Relaxed structures: BeTa on amorphous Al2O3

The learned potential PET-MAD made the oxide and the electrode by melting and quenching. DFT then relaxed the atoms toward forces of 0.1 eV/Å.

A periodic stack of oxide and electrode (Al58Be46O87Ta46), relaxed in r2SCAN:
237
Lattice="10.5 0 0 0 10.5 0 0 0 27.3513" pbc="T T T"
Al 10.072 3.66 0.372
O 7.102 6.147 0.53
O 2.01 6.288 0.528
Al 0.364 6.708 0.631
O 1.368 3.512 1.102
O 4.211 4.926 1.123
O 4.518 1.923 1.171
O 9.213 2.247 1.164
O 2.965 9.821 1.243
O 6.635 3.733 1.328
O 10.008 5.268 1.306
O 6.732 0.451 1.402
Al 7.403 2.089 1.354
Al 10.053 0.711 1.588
Al 4.985 0.175 1.729
Al 7.411 9.319 1.728
O 0.439 8.068 1.829
Al 4.991 3.526 1.903
Al 2.906 5.804 1.916
O 5.604 8.953 2.042
O 1.074 1.297 2.251
Al 7.174 6.226 2.296
Al 2.046 8.664 2.269
O 9.074 9.942 2.399
O 7.995 7.759 2.548
O 3.209 7.416 2.702
Al 1.467 3.121 2.856
Al 9.711 5.019 3.043
Al 2.497 0.682 3.132
Al 9.613 8.204 3.118
O 7.45 2.143 3.187
O 7.989 4.921 3.181
Al 4.822 7.963 3.249
O 4.24 0.391 3.339
O 2.387 4.788 3.325
O 5.696 6.438 3.256
O 5.298 3.781 3.62
O 10.465 3.576 3.716
O 1.702 9.703 3.716
O 10.121 6.501 3.771
O 2.395 2.179 4.088
Al 7.191 3.636 4.195
Al 7.965 1.162 4.597
Al 5.247 5.283 4.553
O 9.785 0.873 4.687
O 10.014 8.591 4.846
O 4.784 8.726 4.842
Al 4.914 0.028 4.99
Al 0.432 10.037 5.01
O 6.595 0.303 5.085
Al 2.55 5.184 5.108
Al 10.049 2.598 5.197
O 3.971 6.265 5.302
O 8.32 2.805 5.365
O 6.618 4.819 5.468
Al 10.218 6.89 5.523
Al 2.635 2.234 5.893
O 1.118 5.799 5.871
O 3.341 3.879 6.047
O 3.648 0.729 6.071
O 0.886 2.604 6.291
Al 4.641 7.677 6.286
O 8.747 6.523 6.382
O 1.2 10.302 6.525
Al 7.283 5.581 6.95
O 6.136 7.05 6.954
Be 1.154 5.411 7.431
O 3.781 8.718 7.396
Al 2.768 10.269 7.565
Be 0.197 0.251 7.696
Be 3.34 4.128 7.673
Be 9.156 7.194 7.776
Be 0.832 2.736 7.935
Be 6.795 7.785 8.204
Be 8.514 9.473 8.19
Be 7.764 3.741 8.431
Be 3.047 2.058 8.662
Be 0.541 7.069 8.672
Be 4.3 8.498 8.949
Be 0.102 9.12 9.029
Be 5.934 4.366 9.193
Ta 9.754 5.048 9.283
Be 2.614 6.839 9.342
Ta 6.281 1.696 9.472
Ta 9.087 0.829 9.63
Ta 1.817 4.402 9.558
Be 7.468 5.687 9.7
Be 2.106 8.922 9.788
Ta 1.376 0.878 9.937
Be 4.237 5.684 9.932
Ta 6.545 9.554 9.927
Ta 8.667 7.872 10.117
Be 6 7.171 10.173
Ta 4.15 3.211 10.427
Ta 4.042 0.388 10.606
Be 10.396 2.831 10.566
Ta 7.898 3.452 10.807
Be 10.421 9.534 10.99
Ta 0.795 7.078 11.077
Ta 3.923 7.852 11.364
Be 1.815 2.877 11.634
Be 0.338 4.605 11.596
Be 8.391 9.969 11.722
Ta 5.745 5.148 11.808
Be 1.881 9.521 11.802
Be 5.95 2.262 11.909
Be 6.311 0.161 12.128
Ta 8.602 5.837 12.133
Be 7.966 1.514 12.286
Ta 2.936 5.257 12.29
Be 2.34 1.011 12.486
Ta 10.361 0.965 12.584
Ta 6.782 8.142 12.553
Be 9.396 3.337 12.872
Ta 9.816 8.286 13.152
Ta 4.027 2.74 13.298
Be 0.342 5.983 13.293
Ta 4.122 9.875 13.333
Ta 2.165 7.593 13.645
Be 1.508 9.911 13.789
Be 5.924 1.159 13.948
Ta 7.05 3.369 13.912
Ta 1.218 3.779 13.922
Be 6.824 5.858 13.99
Ta 8.02 10.393 14.207
Be 4.926 4.801 14.311
Ta 4.787 7.228 14.368
Ta 9.097 5.052 14.9
Ta 1.994 1.407 15.016
Be 2.854 5.411 14.987
Be 4.346 0.986 15.238
Ta 9.679 2.053 15.155
Ta 8.035 7.665 15.269
Ta 5.662 9.525 15.722
Ta 10.414 9.733 15.676
Ta 0.563 6.888 15.902
Ta 2.861 9.293 16.01
Ta 3.849 3.256 16.075
Ta 6.551 5.048 16.437
Ta 6.547 1.753 16.503
Ta 0.991 4.018 16.605
Be 8.631 3.476 16.731
Be 7.875 9.74 16.676
Ta 3.802 6.075 17.344
Be 9.261 8.285 17.396
Ta 3.998 0.863 17.615
Ta 1.231 1.133 17.623
Ta 8.992 1.111 17.683
Ta 6.576 7.713 17.668
Ta 9.068 5.748 17.761
Be 5.232 3.612 18.027
Ta 1.218 8.568 18.047
Be 6.348 10.276 18.095
Be 1.324 5.901 18.179
Be 7.483 3.447 18.28
Be 2.739 3.387 18.548
Ta 4.051 8.601 18.588
Ta 10.249 3.337 18.904
Be 6.563 5.414 18.961
Be 8.974 7.634 19.376
Al 3.543 5.302 19.846
O 2.962 3.63 20.155
Al 8.603 4.919 20.506
O 6.857 5.447 20.566
O 3.857 8.893 20.716
O 0.308 3.659 20.84
O 9.142 8.247 20.803
O 8.423 2.997 20.916
O 6.723 10.455 20.996
O 1.369 7.385 21.078
Al 7.301 1.648 21.391
Al 7.704 9.029 21.371
Al 1.946 3.131 21.509
O 4.122 5.829 21.455
O 0.923 1.49 21.622
Al 5.791 6.32 21.605
Al 5.167 9.714 21.552
Al 9.856 2.286 21.83
Al 10.325 7.358 21.809
O 6.15 8.1 21.811
O 9.532 5.754 21.93
Al 2.683 8.169 21.857
O 5.93 2.373 22.014
O 8.708 0.959 22.424
O 2.991 2.128 22.691
O 1.877 4.656 22.705
O 1.913 9.505 22.746
Al 1.891 0.759 22.848
O 4.657 0.018 23.018
Al 0.138 4.803 22.967
Al 4.658 2.38 23.125
O 8.035 8.934 23.116
O 10.09 3.188 23.337
Al 3.364 5.478 23.28
O 6.376 6.117 23.301
O 3.357 7.346 23.296
O 4.607 4.158 23.523
O 0.105 7.663 23.632
Al 6.777 7.819 23.766
Al 8.601 10.467 23.928
Al 6.164 4.601 24.197
Al 1.027 9.169 24.291
O 1.033 0.544 24.39
O 7.527 3.497 24.358
O 9.983 5.265 24.605
O 5.413 8.559 24.677
Al 5.31 10.395 24.661
O 7.063 0.196 24.765
O 5.268 1.882 24.774
Al 9.323 3.548 24.938
Al 9.553 6.913 24.935
O 9.725 9.529 25.018
O 3.313 5.835 25.142
Al 3.808 7.602 25.086
O 9.045 1.626 25.192
Al 7.197 1.923 25.179
O 7.766 7.226 25.214
O 2.429 8.859 25.574
Al 0.191 1.122 25.859
O 5.859 4.812 25.951
O 0.416 2.999 26.186
O 4.506 0.175 26.38
O 3.626 3.375 26.476
Al 4.851 2.012 26.589
O 8.727 4.122 26.631
Al 4.197 5.272 26.578
O 4.838 7.126 26.64
O 10.076 7.469 26.596
O 1.922 1.093 26.726
Al 6.628 7.412 26.679
Al 9.269 9.098 26.668
O 6.669 2.246 26.837
Al 2.869 10.123 26.804
Al 2.05 2.825 26.965
Al 7.101 4.473 27.146
O 10.133 0.012 27.301
O 7.652 8.799 27.347

A periodic stack of oxide and electrode (Al58Be46O87Ta46), relaxed in r2SCAN:
237
Lattice="10.5 0 0 0 10.5 0 0 0 27.4238" pbc="T T T"
Al 0.381 0.478 0.043
Al 8.55 8.807 0.003
O 5.978 3.546 0.224
O 3.352 4.374 0.297
Al 2.61 6.09 0.318
O 8.739 4.85 0.367
O 6.046 6.036 0.431
O 3.906 1.406 0.48
Al 5.636 1.853 0.612
Al 2.74 2.736 0.646
Al 3.487 10.152 0.855
O 1.7 9.992 0.981
Al 7.072 4.737 1.062
O 0.976 6.114 1.089
Al 5.602 7.693 1.203
Al 1.01 8.145 1.213
O 9.725 8.414 1.33
O 10.109 1.282 1.548
O 3.861 6.919 1.477
Al 9.974 5.395 1.555
O 4.881 9.514 1.8
O 6.01 1.485 2.287
O 2.273 2.608 2.341
O 7.971 9.86 2.515
Al 0.509 2.432 2.571
O 0.064 4.127 2.612
O 8.967 6.347 2.616
O 6.64 7.612 2.624
O 7.153 4.274 2.74
Al 6.213 10.211 2.847
O 1.747 7.914 2.884
Al 9.151 0.645 3.002
Al 8.602 8.143 2.965
Al 3.19 6.831 3.124
O 2.559 5.22 3.453
Al 6.484 2.789 3.591
O 7.928 1.658 3.838
Al 2.946 3.525 3.758
O 0.056 1.416 3.925
Al 7.952 5.545 3.941
O 4.567 2.93 4.13
O 9.998 9.169 4.074
Al 0.69 4.993 4.234
O 4.243 7.486 4.392
Al 6.14 7.61 4.406
O 6.031 9.463 4.438
Al 0.98 8.213 4.45
O 8.076 7.408 4.645
O 1.457 3.461 4.849
O 9.442 4.936 4.78
O 6.254 5.803 4.767
O 1.038 6.565 5.177
O 7.056 3.419 5.278
Al 0.598 1.988 5.53
O 2.117 9.012 5.527
Al 7.803 1.789 5.665
Al 4.448 2.185 5.839
Al 9.649 9.829 5.766
O 8.097 0.029 5.948
O 5.935 1.235 5.925
O 2.821 1.451 5.915
Al 3.601 8.12 5.92
O 9.452 2.565 6.18
Al 6.21 4.701 6.164
Al 6.261 9.959 6.201
O 0.462 0.374 6.285
Al 9.274 4.299 6.427
Al 8.217 7.288 6.504
O 6.609 8.101 6.584
O 9.733 8.287 6.602
O 4.737 3.758 6.671
O 4.384 9.513 6.664
Al 2.193 10.468 6.721
O 7.89 5.457 6.789
Al 1.376 6.401 7.047
O 3.193 6.742 6.973
O 0.229 4.967 7.208
Be 4.761 4.094 8.171
Be 3.992 6.43 8.313
Be 7.553 5.326 8.452
Ta 10.3 8.476 8.615
Ta 6.555 8.163 8.727
Ta 4.497 9.802 8.738
Be 7.101 0.119 8.985
Be 1.85 10.051 9.103
Be 9.406 0.679 9.245
Ta 10.43 5.408 9.232
Be 1.002 1.648 9.326
Ta 7.396 2.869 9.421
Be 8.475 6.975 9.405
Be 3.198 1.44 9.51
Be 5.471 1.241 9.814
Be 4.791 3.089 10.049
Ta 5.514 5.402 10.049
Ta 1.863 7.423 9.998
Be 8.434 9.156 10.056
Ta 2.356 3.912 10.37
Be 4.758 7.872 10.38
Be 8.308 0.763 10.946
Ta 9.986 2.7 10.962
Be 9.849 7.492 10.96
Ta 8.331 4.94 11.05
Ta 0.186 10.056 11.087
Ta 3.123 9.601 11.23
Be 1.745 1.497 11.256
Ta 6.257 9.901 11.283
Ta 7.093 7.285 11.653
Ta 4.081 1.572 11.871
Ta 6.72 2.582 11.986
Be 4.249 4.042 11.979
Ta 0.632 5.481 11.992
Ta 3.403 6.484 12.062
Be 8.66 9.136 12.166
Be 1.296 8.094 12.362
Be 4.98 8.383 12.607
Be 0.203 1.36 12.938
Be 2.019 0.435 13.142
Ta 1.97 3.298 13.14
Ta 6.033 5.127 13.214
Ta 8.356 0.647 13.491
Ta 9.272 3.453 13.538
Ta 9.73 7.318 13.581
Be 3.072 8.989 13.61
Ta 5.332 0.057 13.918
Be 4.746 2.955 13.989
Be 3.568 5.008 14.079
Ta 7.169 8.498 14.17
Be 3.294 1.418 14.42
Be 0.302 4.971 14.62
Ta 1.814 7.075 14.61
Ta 0.298 9.722 14.602
Ta 4.62 7.276 14.72
Ta 8.039 5.743 14.911
Ta 7.101 2.676 15.117
Ta 0.979 1.938 15.312
Be 3.222 3.127 15.637
Be 7.16 0.189 15.742
Be 9.116 1.213 15.764
Ta 5.156 4.711 15.974
Ta 2.91 9.747 16.007
Be 10.198 6.327 16.207
Be 5.548 9.071 16.343
Ta 4.936 1.404 16.364
Ta 2.129 5.166 16.425
Be 6.549 6.979 16.512
Ta 8.733 8.763 16.526
Ta 9.65 3.738 16.747
Be 7.402 4.506 16.823
Be 2.681 1.489 17.335
Ta 1.334 7.974 17.314
Ta 0.292 0.368 17.386
Be 8.455 6.147 17.538
Ta 4.153 7.082 17.514
Be 1.324 3.026 17.677
Be 6.16 3.242 17.72
Be 6.529 10.276 17.735
Ta 8.036 1.668 18.029
Ta 3.738 3.76 18.017
Be 6.145 5.399 18.236
Ta 0.662 5.545 18.626
Ta 4.097 9.81 18.636
Be 5.449 1.469 18.676
Be 8.015 4.229 18.747
Be 9.637 7.622 18.695
Ta 6.667 8.038 18.799
Be 8.489 9.768 18.75
Be 10.038 3.054 19.11
Be 6.669 2.794 19.84
O 2.731 9.999 19.961
Ta 6.583 0.071 20.172
Al 9.456 1.02 20.358
O 1.568 5.431 20.512
O 10.254 2.643 20.607
O 6.426 7.207 20.703
Al 4.605 7.663 20.707
Al 6.002 5.165 20.806
O 10.493 10.091 20.924
O 4.31 5.835 21.038
O 5.874 3.359 21.064
Al 0.208 6.652 21.087
Al 1.645 9.573 21.203
Al 2.893 4.949 21.707
O 9.281 7.594 21.716
O 1.447 7.855 21.757
O 8.617 0.711 21.975
Al 0.187 3.567 22.023
Al 7.578 7.254 22.019
O 6.068 0.688 22.113
O 4.313 8.673 22.105
Al 9.259 9.419 22.12
O 1.944 3.446 22.222
O 10.388 5.323 22.44
Al 5.413 2.39 22.526
O 6.921 5.647 22.498
O 7.557 8.843 22.785
O 2.13 10.281 22.777
O 4.248 3.82 22.97
Al 8.353 1.927 23.269
O 9.717 2.939 23.326
O 2.844 5.913 23.299
Al 3.88 9.9 23.285
O 4.078 1.318 23.365
Al 2.018 7.443 23.356
Al 6.714 10.194 23.43
Al 2.87 2.596 23.498
O 6.888 2.951 23.495
O 10.161 9.59 23.665
Al 6.927 4.661 23.966
Al 1.026 0.145 24.112
Al 10.138 5.577 24.165
O 1.419 1.808 24.346
Al 3.871 4.947 24.38
O 0.558 7.114 24.391
O 2.926 8.559 24.39
O 7.827 0.645 24.456
O 5.43 9.72 24.536
O 8.438 5.19 24.779
O 2.855 3.659 25.064
O 5.53 4.874 25.116
Al 10.329 8.589 25.148
Al 1.269 3.064 25.557
O 0.232 4.497 25.554
O 0.806 10.041 25.81
Al 3.178 8.026 26.005
O 3.707 6.271 26.137
O 9.086 7.919 26.067
Al 8.036 1.07 26.151
O 8.707 2.605 26.183
Al 9.063 4.242 26.16
Al 5.727 9.714 26.283
O 6.378 0.806 26.81
O 4.095 9.296 26.808
Al 4.977 4.98 26.87
O 9.077 10.481 27.044
O 1.311 2.194 27.119
O 1.913 7.728 27.129
O 6.71 8.653 27.357

A periodic stack of oxide and electrode (Al58Be46O87Ta46), relaxed in r2SCAN:
237
Lattice="10.5 0 0 0 10.5 0 0 0 27.5342" pbc="T T T"
O 5.167 2.294 0.184
O 7.4 3.902 0.165
O 0.374 7.164 0.175
Al 5.708 4.024 0.396
Al 6.464 8.37 0.578
O 1.035 1.5 0.67
O 6.278 10.08 0.737
O 8.235 8.075 0.873
Al 1.236 3.288 0.962
Al 3.697 6.548 1.009
O 0.993 9.386 1.222
Al 6.22 1.183 1.288
O 4.791 7.901 1.373
Al 8.469 3.479 1.46
O 10.22 3.773 1.831
O 7.908 1.76 1.867
Al 0.922 7.725 1.961
Al 1.397 0.382 2.066
O 2.341 6.623 2.052
O 5.383 4.208 2.185
O 2.489 3.164 2.291
O 9.936 6.887 2.642
O 6.702 7.039 2.646
O 8.157 4.74 2.654
Al 8.378 7.784 2.724
O 5.225 1.502 2.751
Al 4.221 2.987 2.797
O 2.857 0.315 2.909
Al 6.551 5.267 3.038
Al 8.776 0.732 3.07
O 0.052 0.765 3.132
Al 5.151 7.799 3.131
Al 9.948 5.143 3.192
O 8.234 9.541 3.239
Al 4.319 0.288 3.756
O 1.226 5.074 3.843
O 4.249 6.464 3.811
Al 1.936 3.486 4.039
Al 2.41 6.468 4.033
O 1.53 8.02 3.961
O 5.085 9.207 4.159
O 3.689 3.43 4.452
O 6.4 5.285 4.737
O 8.254 7.468 4.695
O 8.758 1.308 4.758
O 9.328 4.927 4.92
Al 0.16 0.872 4.962
O 0.701 2.646 5.021
Al 8.393 9.179 5.045
O 4.318 1.043 5.308
O 10.034 9.64 5.27
Al 1.099 8.885 5.447
Al 7.914 5.904 5.46
O 1.724 0.075 5.623
Al 4.734 5.868 5.604
O 2.888 6.168 5.82
O 7.084 9.984 5.948
Al 4.582 2.771 5.958
Al 10.144 3.784 6.004
Al 5.514 9.053 6.035
O 6.393 2.584 6.141
O 5.643 7.3 6.224
Al 7.82 1.506 6.282
Al 3.144 0.493 6.622
O 4.901 4.456 6.689
O 8.916 2.908 6.914
O 1.108 7.92 6.9
O 0.781 4.688 6.985
O 4.143 9.568 6.977
O 7.546 5.525 7.141
O 3.341 2.226 7.177
Al 1.739 6.254 7.247
Al 6.54 3.996 7.37
Be 9.758 0.021 8.118
Ta 6.609 7.205 8.169
Ta 7.526 9.813 8.193
Be 0.73 4.187 8.451
Ta 8.553 2.165 8.881
Ta 0.743 8.521 8.919
Ta 4.95 9.458 8.966
Be 5.936 1.522 9.128
Ta 3.007 2.033 9.121
Be 8.89 7.95 9.207
Be 0.829 0.774 9.255
Be 2.595 10.175 9.286
Be 6.722 3.638 9.652
Ta 8.702 5.472 9.85
Be 4.825 7.239 9.875
Ta 0.938 6.039 10.131
Be 2.478 4.156 10.242
Be 2.863 8.161 10.165
Be 6.22 5.602 10.423
Be 6.984 0.134 10.451
Ta 0.232 2.98 10.497
Ta 9.458 10.156 10.548
Ta 7.019 8.105 10.746
Be 6.658 2.029 10.983
Be 3.545 6.027 11.003
Ta 4.528 0.764 11.19
Ta 4.686 3.567 11.205
Be 8.752 1.865 11.297
Be 9.623 7.577 11.262
Be 2.427 2.387 11.452
Ta 1.89 10.395 11.588
Ta 7.716 3.911 11.943
Be 7.889 6.331 12.293
Ta 1.522 7.497 12.331
Ta 4.266 8.202 12.267
Be 6.175 9.802 12.293
Ta 10.151 5.1 12.486
Be 5.423 5.843 12.505
Be 7.629 0.861 12.595
Be 8.219 9.198 12.662
Be 10.37 9.451 12.729
Ta 2.543 4.74 12.815
Ta 0.049 1.741 12.996
Be 5.875 2.248 13.061
Be 3.872 10.326 13.352
Ta 3.172 2.083 13.635
Be 4.788 4.084 13.871
Ta 6.565 7.818 14
Ta 9.531 7.569 14.125
Ta 7.112 5.045 14.446
Ta 1.698 9.329 14.362
Be 1.107 3.589 14.492
Ta 6.153 0.105 14.573
Ta 8.074 2.337 14.604
Ta 4.034 6.402 14.732
Be 4.2 8.89 14.766
Ta 9.045 10.278 14.843
Be 9.656 4.284 14.872
Ta 1.121 6.058 15.093
Be 5.529 2.533 15.228
Ta 0.916 1.286 15.561
Ta 3.828 0.825 15.992
Ta 3.127 3.888 16.063
Be 6.194 6.739 16.155
Be 2.726 7.888 16.187
Ta 8.729 6.056 16.526
Ta 0.25 8.281 16.825
Be 2.218 9.824 16.926
Ta 5.758 4.384 16.957
Ta 7.919 8.763 16.967
Ta 5.079 8.873 17.047
Ta 6.589 0.933 17.11
Ta 8.28 3.365 17.141
Ta 0.48 3.791 17.055
Be 2.118 6.164 17.378
Be 4.281 6.412 17.434
Ta 9.457 0.731 17.589
Be 4.448 2.4 17.843
Ta 1.962 1.703 17.98
Be 0.225 5.937 18.102
Be 2.579 8.239 18.245
Ta 6.706 6.628 18.432
Ta 3.826 0.041 18.799
Be 9.201 7.118 18.796
Be 1.126 9.868 18.768
Be 2.031 4.454 18.912
Be 9.553 9.159 18.94
Al 6.468 2.76 19.146
Be 4.515 7.826 19.126
Be 6.514 9.54 19.071
Be 10.421 2.895 19.205
Ta 8.802 4.739 19.449
Be 0.738 7.689 19.42
O 2.53 4.834 20.427
O 9.754 3.097 20.558
O 6.236 9.901 20.627
Al 2.996 6.515 20.729
O 4.493 7.517 20.655
O 6.391 2.35 20.904
O 1.544 7.528 20.886
Al 1.727 9.296 21.225
Al 9.301 6.943 21.311
O 3.472 10.143 21.292
O 1.631 2.231 21.363
Al 6.962 0.781 21.495
O 8.376 5.431 21.525
Al 4.941 9.033 21.468
Al 10.368 1.811 21.64
O 0.48 10.499 21.692
O 3.996 2.68 21.817
Al 2.516 3.701 21.759
O 8.666 0.865 21.854
O 8.623 8.418 21.888
Al 2.978 1.225 21.979
Al 5.617 3.289 22.254
O 5.684 5.063 22.286
Al 9.434 9.835 22.301
O 3.171 6.364 22.576
O 10.431 6.606 22.811
Al 7.465 5.078 22.993
O 6.12 0.517 23.078
O 7.359 3.209 23.126
O 5.192 8.387 23.075
O 1.77 8.794 23.102
Al 4.97 6.471 23.191
Al 1.625 7.044 23.221
O 10.435 2.442 23.395
O 2.387 0.867 23.605
O 2.327 3.793 23.569
Al 8.881 2.936 24.016
O 6.804 6.476 23.966
O 9.855 9.92 24.012
O 5.182 3.072 24.098
Al 1.165 10.097 24.235
O 8.941 4.712 24.304
Al 6.337 1.757 24.38
Al 1.59 2.281 24.436
Al 5.567 9.644 24.415
Al 9.946 6.138 24.455
Al 3.76 3.942 24.64
O 4.346 5.659 24.794
O 8.07 1.586 24.992
O 1.155 6.309 24.97
O 7.285 9.295 24.991
Al 7.396 7.53 25.214
Al 8.73 10.409 25.269
O 5.289 0.691 25.402
O 0.752 1.127 25.488
O 4.474 8.54 25.478
O 9.08 7.243 25.625
O 3.085 2.683 25.714
O 1.477 9.222 25.788
Al 4.697 6.746 26.133
Al 3.072 8.995 26.422
Al 4.085 1.415 26.497
O 6.346 7.302 26.644
Al 1.436 6.165 26.731
O 9.593 9.905 26.754
Al 0.891 0.124 26.956
O 3.018 7.183 26.97
O 3.114 0.097 27.119
Al 9.532 8.154 27.18
O 1.563 4.556 27.34
O 4.678 5.42 27.517

A periodic stack of oxide and electrode (Al58Be46O87Ta46), relaxed in r2SCAN:
237
Lattice="10.5 0 0 0 10.5 0 0 0 28.1598" pbc="T T T"
Al 3.678 1.41 0.181
O 7.136 2.028 0.151
O 4.573 2.954 0.297
Al 9.174 5.481 0.271
Al 9.635 9.848 0.381
Al 2.025 5.989 0.499
O 5.604 7.611 0.548
O 5.032 0.13 0.565
O 8.832 3.783 0.607
Al 6.77 0.387 0.725
O 7.726 6.365 0.692
Al 4.371 8.886 0.736
O 9.772 1.008 1.033
Al 6.175 3.394 1.025
O 0.272 5.639 0.983
O 2.774 7.542 1.212
O 1.138 9.62 1.281
Al 1.185 0.985 1.531
Al 8.995 2.452 1.725
Al 6.418 6.615 1.832
O 9.366 8.821 1.834
O 5.604 5.002 1.858
O 2.91 1.568 2.042
O 2.387 5.02 2.123
O 0.161 2.935 2.448
Al 0.653 4.701 2.516
O 4.157 9.241 2.541
O 6.939 10.196 2.459
O 7.347 2.599 2.571
Al 4.029 5.123 2.732
Al 3.005 7.951 2.884
Al 8.021 8.802 2.999
Al 0.236 9.247 3.039
O 6.844 7.509 3.245
O 0.69 0.471 3.294
O 4.209 6.741 3.447
Al 5.397 10.134 3.409
Al 3.514 2.251 3.569
O 5.083 1.338 3.803
O 1.537 8.187 3.794
O 4.31 3.867 3.897
O 10.302 5.213 3.878
Al 0.416 2.041 4.04
Al 6.79 2.017 4.191
O 9.266 8.933 4.249
O 2.038 2.637 4.58
O 9.336 2.026 4.736
Al 5.177 7.508 4.82
O 5.728 9.237 4.901
O 6.674 3.441 5.236
O 2.018 5.637 5.311
O 7.169 0.755 5.469
Al 5.154 4.354 5.52
Al 1.89 7.368 5.458
Al 10.453 5.504 5.586
O 3.546 8.034 5.609
O 5.811 6.075 5.683
Al 2.27 3.978 5.902
O 0.193 7.311 6.03
Al 9.383 8.514 5.972
Al 8.796 1.109 6.139
O 8.689 5.475 6.095
Be 6.16 10.179 6.189
Al 7.988 3.899 6.338
O 3.893 3.707 6.502
O 0.588 4.016 6.544
O 9.782 10.168 6.537
O 7.893 8.016 6.809
Be 3.727 8.875 6.903
Al 7.223 6.339 6.98
O 8.842 2.612 7.192
O 6.976 4.565 7.651
O 0.942 1.521 7.827
Al 0.097 3.121 8.066
Be 7.046 8.676 8.094
Al 0.143 10.411 8.117
Be 7.052 0.466 8.658
Be 2.364 8.886 8.684
Ta 4.538 7.295 8.819
Ta 4.851 9.983 8.827
Be 6.219 5.205 8.942
Ta 4.721 2.181 8.963
Ta 7.973 3.263 9.27
Be 4.029 4.752 9.287
Ta 2.332 0.98 9.384
Be 2.003 3.968 9.476
Be 8.891 0.736 9.584
Ta 2.171 6.434 9.716
Be 6.913 7.154 9.948
Be 5.716 3.942 10.491
Ta 10.147 4.678 10.461
Be 0.865 2.592 10.645
Ta 0.416 9.265 10.561
Be 8.968 6.907 10.781
Ta 6.666 1.603 10.881
Be 5.591 8.494 10.894
Ta 8.153 9.36 10.881
Be 7.423 5.263 11.003
Be 4.2 0.633 11.115
Ta 3.064 8.781 11.122
Ta 3.415 3.174 11.33
Be 9.441 1.612 11.412
Ta 4.555 6.13 11.395
Be 8.282 3.427 11.723
Ta 1.596 0.858 12.244
Ta 1.363 6.231 12.284
Be 9.765 7.897 12.399
Ta 6.266 10.137 12.73
Ta 7.212 7.389 12.798
Be 4.78 8.126 12.791
Be 5.024 1.754 12.883
Ta 0.183 3.21 12.987
Ta 6.007 4.066 12.97
Be 1.27 8.767 12.959
Ta 9.055 5.334 13.143
Be 3.453 5.039 13.383
Ta 9.748 10.299 13.372
Ta 7.908 1.883 13.691
Ta 3.611 10.246 13.662
Be 5.19 6.351 13.905
Ta 2.985 2.681 14.162
Ta 2.949 7.402 14.376
Be 5.343 8.794 14.649
Be 6.912 5.509 14.747
Ta 10.422 7.385 14.74
Be 1.547 9.632 14.986
Ta 7.858 9.163 15.077
Ta 0.492 1.742 15.28
Be 6.559 3.291 15.276
Ta 1.424 4.905 15.296
Ta 5.273 1.135 15.431
Ta 4.567 4.692 15.62
Ta 8.932 3.942 15.655
Be 2.785 0.769 15.849
Be 10.231 9.748 15.89
Be 8.283 6.486 15.977
Ta 5.864 7.238 16.436
Be 3.259 6.466 16.648
Ta 3.673 9.139 16.554
Ta 8.642 1.026 16.67
Be 6.794 4.877 16.718
Be 10.182 5.796 16.902
Ta 3.026 2.872 17.018
Ta 1.22 7.753 17.15
Ta 8.997 8.454 17.518
Ta 6.41 10.008 17.464
Ta 6.07 2.569 17.606
Ta 0.162 3.262 17.647
Ta 1.081 0.312 17.811
Ta 4.072 0.704 18.415
Be 8.359 2.959 18.439
Ta 4.942 5.42 18.399
Ta 2.105 5.167 18.521
Ta 8.316 5.522 18.542
Be 3.343 7.31 18.46
Be 6.894 7.628 18.74
Be 4.918 8.582 18.808
Be 2.601 9.177 18.843
Be 1.95 2.282 19.017
Be 0.38 9.056 19.398
Be 9.664 0.786 19.501
Be 3.997 3.291 19.508
Be 6.547 3.909 19.468
Al 10.45 4.409 20.174
Be 6.361 6.057 20.196
Be 1.789 0.476 20.262
Al 9.086 7.558 20.255
O 9.265 5.768 20.417
O 1.469 5.415 20.461
O 0.069 8.485 20.842
O 9.2 0.733 21.091
O 3.514 3.525 21.093
O 0.347 3.115 21.4
Al 4.684 4.912 21.478
O 6.433 6.012 21.747
O 1.977 0.927 21.79
O 8.184 8.227 21.754
Al 9.37 2.318 21.954
Al 2.166 2.743 21.998
O 8.139 3.511 22.145
Al 2.067 5.663 22.076
Al 8.854 9.843 22.204
O 3.698 6.311 22.392
Al 0.866 8.449 22.385
Al 6.977 7.385 22.721
O 2.504 8.98 22.723
Al 7.13 4.693 22.794
O 0.98 6.775 22.909
O 5.482 3.998 22.993
O 1.918 4.203 23.062
O 5.634 8.408 23.201
O 7.55 10.43 23.247
Al 3.867 7.935 23.35
O 10.221 9.416 23.324
Al 2.575 0.252 23.384
O 3.194 2.166 23.618
O 9.558 1.901 23.694
O 7.625 6.109 23.885
Al 5.919 10.164 23.959
Al 4.909 2.686 24.109
O 4.153 10.3 24.077
O 6.246 1.571 24.437
Al 0.69 6.181 24.543
Al 8.08 1.21 24.558
O 9.974 4.911 24.583
Al 2.518 3.808 24.701
Al 10.026 3.174 24.89
O 1.454 0.027 24.988
O 2.22 5.551 25.135
O 3.539 7.991 25.133
O 10.109 7.471 25.169
Al 10.357 9.4 25.211
Al 8.708 6.286 25.336
O 1.201 2.803 25.505
O 4.164 3.609 25.477
O 8.715 10.198 25.486
O 8.575 2.586 25.815
O 5.914 9.655 25.757
Al 4.054 9.724 25.86
Al 1.897 1.278 26.232
Al 3.202 6.555 26.259
O 7.567 7.461 26.291
Al 7.501 9.23 26.37
O 3.64 0.956 26.462
O 4.976 6.098 26.493
O 8.74 5.168 26.745
Al 4.584 4.32 27.089
O 0.158 9.384 27.113
Al 7.947 3.441 27.209
O 1.689 7.091 27.216
Al 6.46 6.516 27.371
O 6.413 4.37 27.546
O 3.342 9.147 27.473
O 3.087 5.088 27.62
O 1.802 1.392 28.015
Al 1.666 8.69 27.961
O 7.862 9.812 28.002
